Relaxed structures from a DFT study of an adatom of S on free-standing monolayer WS2 (2H) under 2% biaxial tension

They can include metastable forms and reference structures, such as a clean host or a free molecule. Learned potentials proposed many of the starting structures, and made any amorphous part.

A slab (S73W36, charge -1, net moment 1 μB), relaxed in r2SCAN+rVV10:
109
Lattice="19.4003 0 0 -9.7001 16.8011 0 0 0 19" pbc="T T F"
S 0.003 1.883 7.018
S 3.235 1.866 7.03
S 6.468 1.866 7.03
S 9.699 1.867 7.03
S 12.932 1.866 7.03
S 16.164 1.882 7.018
S -1.617 4.669 7.033
S 1.619 4.672 7.03
S 4.85 4.668 7.03
S 8.084 4.666 7.03
S 11.317 4.668 7.03
S 14.549 4.672 7.03
S -3.232 7.469 7.033
S 0 7.469 7.033
S 3.233 7.467 7.032
S 6.467 7.467 7.03
S 9.7 7.467 7.03
S 12.934 7.467 7.032
S -4.849 10.267 7.033
S -1.617 10.266 7.034
S 1.616 10.267 7.032
S 4.846 10.264 7.029
S 8.084 10.265 7.03
S 11.322 10.264 7.03
S -6.464 13.065 7.032
S -3.231 13.066 7.033
S -0.001 13.066 7.033
S 3.231 13.065 7.032
S 6.455 13.057 7.016
S 9.712 13.057 7.017
S -8.067 15.863 7.017
S -4.845 15.866 7.029
S -1.617 15.865 7.032
S 1.612 15.866 7.029
S 4.835 15.863 7.017
S 8.084 15.866 7.059
W 0.037 0.02 8.554
W 6.468 0 8.57
W 9.699 0 8.57
W 16.13 0.02 8.554
W -1.616 2.798 8.566
W 1.615 2.804 8.566
W 4.851 2.8 8.568
W 8.084 2.8 8.569
W 11.316 2.8 8.568
W 14.552 2.804 8.566
W -3.234 5.602 8.571
W 0.001 5.602 8.571
W 3.235 5.601 8.57
W 6.467 5.6 8.569
W 9.7 5.6 8.569
W 12.933 5.601 8.57
W -4.85 8.401 8.572
W -1.616 8.401 8.573
W 1.617 8.401 8.572
W 4.85 8.399 8.57
W 8.084 8.4 8.568
W 11.317 8.399 8.57
W -6.465 11.199 8.571
W -3.233 11.2 8.573
W 0 11.2 8.573
W 3.233 11.199 8.571
W 6.462 11.2 8.566
W 9.706 11.2 8.566
W -8.085 14.001 8.566
W -4.848 14.001 8.571
W -1.616 14 8.572
W 1.615 14.001 8.571
W 4.853 14.002 8.566
W 8.084 13.957 8.554
W -6.463 16.796 8.566
W 3.23 16.796 8.566
S 8.083 15.866 10.043
S 0.004 1.868 10.106
S 3.234 1.865 10.105
S 6.468 1.867 10.108
S 9.7 1.867 10.108
S 12.934 1.865 10.105
S 16.164 1.867 10.106
S -1.617 4.664 10.107
S 1.619 4.668 10.109
S 4.851 4.667 10.108
S 8.084 4.666 10.108
S 11.317 4.666 10.108
S 14.549 4.668 10.109
S -3.233 7.467 10.112
S 0 7.467 10.111
S 3.234 7.466 10.11
S 6.468 7.467 10.108
S 9.699 7.467 10.109
S 12.933 7.466 10.11
S -4.85 10.267 10.112
S -1.616 10.267 10.112
S 1.618 10.267 10.112
S 4.849 10.266 10.109
S 8.083 10.267 10.105
S 11.318 10.266 10.109
S -6.469 13.068 10.107
S -3.233 13.067 10.111
S 0 13.068 10.111
S 3.236 13.068 10.107
S 6.469 13.064 10.106
S 9.699 13.064 10.106
S -8.08 15.87 10.106
S -4.848 15.868 10.109
S -1.617 15.867 10.11
S 1.616 15.868 10.109
S 4.847 15.87 10.106
S 8.082 15.864 11.984

A slab (S73W36, charge -2), relaxed in r2SCAN+rVV10:
109
Lattice="19.4003 0 0 -9.7001 16.8011 0 0 0 19" pbc="T T F"
S 0.005 1.881 7.015
S 3.236 1.867 7.025
S 6.469 1.867 7.024
S 9.702 1.867 7.024
S 12.935 1.867 7.025
S 16.166 1.881 7.015
S -1.614 4.669 7.028
S 1.62 4.672 7.025
S 4.852 4.667 7.024
S 8.086 4.667 7.024
S 11.319 4.667 7.024
S 14.552 4.672 7.024
S -3.231 7.469 7.027
S 0.002 7.469 7.027
S 3.235 7.468 7.026
S 6.469 7.467 7.024
S 9.703 7.467 7.024
S 12.937 7.468 7.025
S -4.846 10.267 7.027
S -1.614 10.267 7.028
S 1.617 10.267 7.027
S 4.849 10.264 7.024
S 8.086 10.267 7.025
S 11.323 10.264 7.025
S -6.463 13.067 7.028
S -3.23 13.066 7.027
S 0.001 13.066 7.027
S 3.234 13.066 7.027
S 6.458 13.058 7.015
S 9.713 13.058 7.015
S -8.067 15.863 7.015
S -4.844 15.866 7.025
S -1.615 15.866 7.026
S 1.614 15.866 7.024
S 4.838 15.863 7.014
S 8.086 15.868 7.063
W 0.041 0.023 8.553
W 6.47 0 8.561
W 9.701 0 8.561
W 16.13 0.023 8.552
W -1.615 2.798 8.56
W 1.617 2.805 8.56
W 4.853 2.801 8.56
W 8.086 2.8 8.56
W 11.318 2.801 8.56
W 14.554 2.805 8.559
W -3.232 5.602 8.563
W 0.003 5.602 8.563
W 3.237 5.601 8.562
W 6.469 5.6 8.56
W 9.702 5.6 8.56
W 12.935 5.601 8.561
W -4.848 8.401 8.563
W -1.614 8.401 8.564
W 1.619 8.401 8.563
W 4.852 8.399 8.561
W 8.086 8.4 8.56
W 11.32 8.399 8.561
W -6.463 11.199 8.563
W -3.231 11.201 8.564
W 0.002 11.201 8.564
W 3.234 11.199 8.563
W 6.464 11.2 8.559
W 9.707 11.2 8.559
W -8.083 14.002 8.561
W -4.846 14 8.563
W -1.614 14.001 8.563
W 1.617 14 8.562
W 4.854 14.002 8.56
W 8.085 13.955 8.552
W -6.461 16.797 8.56
W 3.232 16.797 8.559
S 8.085 15.867 10.036
S 0.006 1.871 10.099
S 3.236 1.867 10.095
S 6.469 1.868 10.097
S 9.702 1.868 10.097
S 12.935 1.867 10.094
S 16.165 1.87 10.099
S -1.615 4.666 10.097
S 1.62 4.669 10.098
S 4.853 4.667 10.097
S 8.086 4.667 10.097
S 11.318 4.667 10.097
S 14.551 4.669 10.098
S -3.231 7.468 10.1
S 0.002 7.468 10.1
S 3.236 7.467 10.099
S 6.47 7.467 10.097
S 9.702 7.467 10.097
S 12.935 7.467 10.099
S -4.848 10.267 10.1
S -1.614 10.267 10.101
S 1.619 10.267 10.1
S 4.851 10.265 10.098
S 8.086 10.267 10.094
S 11.32 10.265 10.098
S -6.466 13.068 10.097
S -3.231 13.067 10.1
S 0.002 13.067 10.1
S 3.237 13.068 10.097
S 6.468 13.062 10.098
S 9.703 13.062 10.099
S -8.076 15.869 10.099
S -4.845 15.868 10.098
S -1.614 15.868 10.099
S 1.616 15.868 10.098
S 4.847 15.869 10.098
S 8.083 15.867 11.986

A slab (S73W36, charge -2, net moment 2 μB), relaxed in r2SCAN+rVV10:
109
Lattice="19.4003 0 0 -9.7001 16.8011 0 0 0 19" pbc="T T F"
S 0.003 1.881 7.014
S 3.234 1.867 7.021
S 6.468 1.867 7.019
S 9.702 1.867 7.019
S 12.936 1.867 7.022
S 16.166 1.881 7.014
S -1.615 4.668 7.024
S 1.618 4.671 7.02
S 4.851 4.668 7.019
S 8.085 4.667 7.018
S 11.318 4.668 7.019
S 14.551 4.671 7.021
S -3.232 7.469 7.022
S 0.001 7.469 7.021
S 3.234 7.468 7.02
S 6.468 7.468 7.019
S 9.702 7.468 7.019
S 12.936 7.468 7.02
S -4.848 10.268 7.022
S -1.615 10.268 7.022
S 1.617 10.268 7.021
S 4.849 10.266 7.021
S 8.085 10.268 7.022
S 11.321 10.265 7.021
S -6.465 13.067 7.025
S -3.231 13.067 7.021
S 0.001 13.067 7.021
S 3.235 13.068 7.025
S 6.458 13.059 7.014
S 9.712 13.059 7.014
S -8.069 15.863 7.014
S -4.845 15.867 7.02
S -1.615 15.867 7.02
S 1.615 15.867 7.021
S 4.839 15.863 7.014
S 8.085 15.868 7.064
W 0.041 0.023 8.553
W 6.47 0.001 8.556
W 9.7 0.001 8.557
W 16.128 0.024 8.553
W -1.615 2.799 8.559
W 1.617 2.806 8.557
W 4.852 2.801 8.555
W 8.085 2.801 8.555
W 11.317 2.801 8.556
W 14.554 2.805 8.557
W -3.233 5.603 8.559
W 0.002 5.603 8.558
W 3.236 5.602 8.556
W 6.468 5.601 8.555
W 9.701 5.601 8.555
W 12.934 5.602 8.557
W -4.848 8.401 8.558
W -1.615 8.401 8.558
W 1.618 8.401 8.558
W 4.851 8.399 8.557
W 8.085 8.4 8.556
W 11.319 8.399 8.557
W -6.464 11.199 8.559
W -3.232 11.201 8.558
W 0.001 11.201 8.558
W 3.233 11.2 8.559
W 6.463 11.2 8.557
W 9.707 11.2 8.557
W -8.083 14.002 8.559
W -4.846 14.001 8.558
W -1.615 14.001 8.558
W 1.616 14.001 8.559
W 4.853 14.002 8.559
W 8.086 13.955 8.553
W -6.462 16.798 8.557
W 3.232 16.798 8.557
S 8.085 15.868 10.037
S 0.006 1.872 10.097
S 3.236 1.868 10.091
S 6.469 1.868 10.092
S 9.701 1.868 10.092
S 12.933 1.868 10.092
S 16.164 1.872 10.098
S -1.615 4.668 10.094
S 1.62 4.671 10.094
S 4.853 4.667 10.092
S 8.085 4.667 10.091
S 11.317 4.667 10.092
S 14.55 4.671 10.094
S -3.232 7.469 10.095
S 0.001 7.469 10.095
S 3.235 7.467 10.093
S 6.468 7.466 10.092
S 9.701 7.466 10.092
S 12.935 7.467 10.094
S -4.847 10.267 10.095
S -1.615 10.268 10.095
S 1.617 10.267 10.095
S 4.849 10.264 10.094
S 8.085 10.266 10.092
S 11.32 10.264 10.095
S -6.465 13.068 10.094
S -3.231 13.067 10.095
S 0.001 13.067 10.095
S 3.235 13.068 10.094
S 6.467 13.061 10.098
S 9.704 13.061 10.098
S -8.075 15.87 10.097
S -4.845 15.868 10.094
S -1.615 15.868 10.093
S 1.614 15.868 10.094
S 4.845 15.87 10.098
S 8.082 15.868 11.986

A slab (S73W36), relaxed in rev-vdW-DF2:
109
Lattice="19.4202 0 0 -9.7101 16.8184 0 0 0 19" pbc="T T F"
S 0 1.869 7.033
S 3.253 1.863 6.996
S 6.479 1.867 7.011
S 9.71 1.867 7.014
S 12.941 1.867 7.011
S 16.167 1.863 6.996
S -1.622 4.689 6.996
S 1.622 4.689 6.996
S 4.856 4.673 7.011
S 8.093 4.672 7.012
S 11.328 4.672 7.012
S 14.564 4.672 7.011
S -3.238 7.48 7.011
S 0 7.478 7.014
S 3.238 7.48 7.011
S 6.474 7.476 7.012
S 9.71 7.475 7.012
S 12.946 7.476 7.012
S -4.854 10.279 7.014
S -1.618 10.279 7.015
S 1.618 10.279 7.015
S 4.854 10.279 7.014
S 8.091 10.277 7.012
S 11.329 10.277 7.012
S -6.469 13.077 7.011
S -3.235 13.081 7.015
S 0 13.081 7.016
S 3.235 13.081 7.015
S 6.469 13.077 7.011
S 9.71 13.079 7.011
S -8.079 15.872 6.996
S -4.852 15.882 7.014
S -1.617 15.883 7.015
S 1.617 15.883 7.015
S 4.852 15.882 7.014
S 8.079 15.872 6.996
W 1.653 2.823 8.545
W 17.767 2.823 8.545
W 9.71 16.778 8.545
W 3.234 0.002 8.561
W 6.475 0 8.567
W 9.71 -0.001 8.569
W 12.945 0.001 8.567
W 16.186 0.002 8.561
W 4.858 2.799 8.562
W 8.092 2.804 8.566
W 11.328 2.803 8.566
W 14.562 2.799 8.562
W -3.235 5.611 8.562
W 0 5.603 8.561
W 3.235 5.611 8.562
W 6.474 5.607 8.565
W 9.71 5.606 8.566
W 12.946 5.607 8.565
W -4.856 8.41 8.566
W -1.62 8.411 8.567
W 1.62 8.411 8.567
W 4.856 8.41 8.566
W 8.092 8.409 8.566
W 11.329 8.409 8.566
W -6.473 11.211 8.566
W -3.236 11.213 8.569
W 0 11.212 8.569
W 3.236 11.213 8.569
W 6.473 11.211 8.566
W 9.71 11.211 8.565
W -8.087 14.015 8.562
W -4.855 14.013 8.567
W -1.618 14.015 8.569
W 1.618 14.015 8.569
W 4.855 14.013 8.567
W 8.087 14.015 8.562
S 0 1.869 10.051
S 3.237 1.873 10.115
S 6.474 1.869 10.12
S 9.71 1.87 10.121
S 12.946 1.869 10.12
S 16.183 1.873 10.115
S -1.622 4.67 10.115
S 1.622 4.67 10.115
S 4.854 4.671 10.115
S 8.092 4.673 10.12
S 11.329 4.673 10.12
S 14.566 4.671 10.115
S -3.238 7.475 10.12
S 0 7.471 10.117
S 3.238 7.475 10.12
S 6.474 7.474 10.12
S 9.71 7.475 10.119
S 12.946 7.474 10.12
S -4.856 10.277 10.121
S -1.618 10.277 10.123
S 1.618 10.277 10.123
S 4.856 10.278 10.121
S 8.093 10.278 10.12
S 11.328 10.278 10.12
S -6.473 13.08 10.12
S -3.237 13.081 10.123
S 0 13.081 10.123
S 3.237 13.081 10.123
S 6.474 13.08 10.12
S 9.71 13.082 10.115
S -8.095 15.882 10.115
S -4.859 15.886 10.118
S -1.619 15.884 10.123
S 1.619 15.884 10.123
S 4.859 15.886 10.118
S 8.095 15.882 10.115
S -0.001 1.869 12.004
